Relaxed point defects in ThTi2O6 (C2/m)

Each is one defect in a periodic cell, named by the atoms that it adds and removes. Nearby atoms may have rearranged, and its site needn't be the most stable one. Unless it was free, the lattice is the bulk crystal's, which may come from another functional.

One O vacancy (O47Th8Ti16, charge +2), loosely relaxed in r2SCAN:
71
Lattice="-9.8519 0 -0.0054 3.4287 -7.645 -6.1594 -3.4287 -7.645 6.1594" pbc="T T T"
O -0.186 -7.648 -5.543
O -2.777 -9.644 -4.297
O -2.78 -5.653 -4.301
O 2.196 -7.654 -4.131
Ti 0.375 -7.652 -3.763
Ti -4.556 -9.797 -3.718
O -0.12 -9.547 -3.699
O -0.122 -5.746 -3.702
Ti -4.557 -5.501 -3.72
O -1.371 -11.463 -2.612
O -6.173 -9.433 -2.561
O -6.171 -5.868 -2.56
O -1.379 -3.829 -2.629
Ti -1.818 -9.552 -2.502
O -1.332 -7.647 -2.512
Ti -1.818 -5.734 -2.502
Ti -6.789 -11.504 -2.394
Ti -6.794 -3.774 -2.397
Ti -6.891 -7.646 -2.268
O -3.623 -9.407 -2.006
O -3.621 -5.884 -2.006
O -8.551 -11.481 -1.886
O -8.558 -3.802 -1.889
O -8.625 -7.638 -1.833
O -1.213 -13.289 -0.713
O -6.023 -11.407 -0.697
O -1.231 -9.64 -0.713
O -1.223 -5.648 -0.718
O -6.028 -3.885 -0.7
O -1.202 -2.007 -0.718
O -6.066 -7.651 -0.581
Th -4.864 -13.365 -0.022
Th -9.855 -11.473 0.034
Th -4.822 -9.536 -0.001
Th -0.241 -7.647 -0.018
Th -4.829 -5.761 -0.007
Th -9.838 -3.829 0.045
Th -4.867 -1.926 -0.022
O -3.682 -11.465 0.645
O -3.619 -7.644 0.65
O -3.69 -3.829 0.649
O -8.811 -9.485 0.699
O -8.805 -5.816 0.7
O -8.808 -13.578 0.854
O -8.805 -1.704 0.856
O -6.236 -9.481 1.861
O -6.231 -5.812 1.863
O -1.269 -11.515 1.961
O -1.277 -7.65 2.019
O -1.27 -3.788 1.96
Ti -3.084 -11.476 2.405
O -8.477 -11.405 2.434
Ti -8 -9.463 2.388
Ti -7.997 -5.835 2.392
O -8.475 -3.891 2.428
Ti -3.082 -3.827 2.406
O -3.571 -9.549 2.465
Ti -3.077 -7.65 2.463
O -3.569 -5.741 2.473
O -8.469 -7.648 2.633
O -9.754 -9.573 3.705
Ti -5.282 -9.598 3.668
O -4.79 -7.649 3.699
O -9.751 -5.717 3.705
Ti -5.279 -5.69 3.67
Ti -10.233 -7.639 3.826
O -7.067 -9.629 4.183
O -7.067 -5.662 4.182
O -12.011 -7.642 4.309
O -9.452 -7.646 5.524
Th -3.688 -7.636 6.073

One O vacancy (O47Th8Ti16), loosely relaxed in r2SCAN:
71
Lattice="-9.8519 0 -0.0054 3.4287 -7.645 -6.1594 -3.4287 -7.645 6.1594" pbc="T T T"
O -0.285 -7.644 -5.51
O -2.788 -5.805 -4.251
O -2.788 -9.504 -4.248
O 2.168 -7.637 -4.225
Ti -4.589 -9.591 -3.703
O -0.121 -9.547 -3.677
Ti 0.395 -7.649 -3.731
Ti -4.588 -5.699 -3.704
O -0.114 -5.746 -3.666
O -1.393 -11.463 -2.616
O -1.397 -3.829 -2.626
O -6.263 -9.535 -2.497
Ti -1.836 -9.547 -2.462
O -6.251 -5.761 -2.497
Ti -1.832 -5.73 -2.46
Ti -6.76 -11.445 -2.436
Ti -6.753 -7.642 -2.368
O -1.348 -7.646 -2.448
Ti -6.763 -3.826 -2.433
O -8.56 -11.481 -1.929
O -3.626 -9.511 -1.929
O -8.58 -7.667 -1.922
O -3.621 -5.772 -1.931
O -8.56 -3.803 -1.928
O -1.167 -13.299 -0.713
O -6.088 -11.452 -0.67
O -1.161 -9.636 -0.698
O -1.154 -5.655 -0.7
O -6.089 -3.84 -0.67
O -1.171 -2.002 -0.71
O -6.063 -7.647 -0.629
Th -0.107 -7.648 -0.068
Th -4.931 -13.384 -0.008
Th -9.776 -11.476 0.046
Th -4.894 -9.558 0.014
Th -4.897 -5.735 0.009
Th -9.769 -3.811 0.047
Th -4.918 -1.913 -0.001
O -8.749 -13.515 0.741
O -3.746 -11.482 0.66
O -8.732 -9.498 0.69
O -3.698 -7.644 0.65
O -8.729 -5.795 0.689
O -3.744 -3.819 0.66
O -8.742 -1.78 0.74
O -1.286 -11.496 1.924
O -6.24 -9.525 1.901
O -1.28 -7.651 1.94
O -6.239 -5.775 1.901
O -1.286 -3.806 1.924
O -8.513 -11.462 2.444
Ti -3.088 -11.485 2.412
Ti -8.031 -9.523 2.431
Ti -3.077 -7.651 2.433
Ti -8.03 -5.775 2.433
O -8.518 -3.831 2.445
Ti -3.088 -3.816 2.415
O -3.572 -9.549 2.462
O -3.575 -5.742 2.466
O -8.459 -7.647 2.586
O -9.715 -9.563 3.683
Ti -5.278 -9.585 3.693
O -4.783 -7.649 3.699
O -9.71 -5.738 3.695
Ti -5.278 -5.693 3.688
Ti -10.201 -7.64 3.758
O -7.061 -9.597 4.224
O -11.992 -7.639 4.241
O -7.061 -5.684 4.224
O -9.504 -7.655 5.5
Th -3.574 -7.652 6.082

One O vacancy (O47Th8Ti16, charge +1, atomic moments summing to 0.7 μB), loosely relaxed in r2SCAN:
71
Lattice="-9.8519 0 -0.0054 3.4287 -7.645 -6.1594 -3.4287 -7.645 6.1594" pbc="T T T"
O -0.224 -7.646 -5.533
O -2.782 -9.573 -4.274
O -2.787 -5.734 -4.277
O 2.191 -7.648 -4.177
Ti 0.385 -7.651 -3.754
Ti -4.571 -9.688 -3.707
O -0.118 -9.546 -3.692
O -0.117 -5.748 -3.692
Ti -4.573 -5.602 -3.707
O -1.389 -11.462 -2.632
O -1.396 -3.83 -2.649
Ti -1.824 -9.555 -2.486
O -6.234 -9.514 -2.514
O -1.328 -7.646 -2.48
O -6.225 -5.786 -2.514
Ti -1.823 -5.728 -2.486
Ti -6.778 -11.466 -2.405
Ti -6.78 -3.811 -2.407
Ti -6.817 -7.646 -2.323
O -3.621 -9.457 -1.961
O -3.619 -5.829 -1.962
O -8.559 -11.471 -1.909
O -8.589 -7.649 -1.881
O -8.561 -3.812 -1.912
O -1.184 -13.286 -0.72
O -6.066 -11.434 -0.667
O -1.19 -9.644 -0.711
O -1.182 -5.642 -0.716
O -6.071 -3.859 -0.668
O -1.181 -2.015 -0.723
O -6.056 -7.649 -0.614
Th -0.181 -7.642 -0.053
Th -4.901 -13.38 -0.017
Th -9.799 -11.476 0.049
Th -4.86 -9.541 0.011
Th -4.864 -5.754 0.005
Th -4.896 -1.914 -0.016
Th -9.794 -3.818 0.056
O -3.714 -11.474 0.646
O -3.653 -7.644 0.648
O -8.778 -9.48 0.702
O -8.772 -5.811 0.702
O -3.721 -3.823 0.65
O -8.795 -13.552 0.8
O -8.786 -1.742 0.796
O -1.278 -11.494 1.942
O -6.242 -9.496 1.88
O -6.241 -5.796 1.883
O -1.279 -3.809 1.943
O -1.273 -7.65 1.977
Ti -3.087 -11.478 2.403
O -8.493 -11.44 2.437
Ti -8.019 -9.491 2.417
Ti -3.073 -7.649 2.445
Ti -8.02 -5.803 2.42
O -8.497 -3.852 2.437
Ti -3.086 -3.824 2.405
O -3.57 -9.55 2.46
O -3.57 -5.742 2.467
O -8.453 -7.646 2.634
O -9.727 -9.571 3.699
Ti -5.282 -9.594 3.676
O -4.788 -7.648 3.7
O -9.725 -5.724 3.705
Ti -5.28 -5.692 3.675
Ti -10.209 -7.638 3.794
O -7.061 -9.625 4.207
O -7.06 -5.664 4.208
O -12 -7.641 4.269
O -9.482 -7.65 5.517
Th -3.638 -7.651 6.062
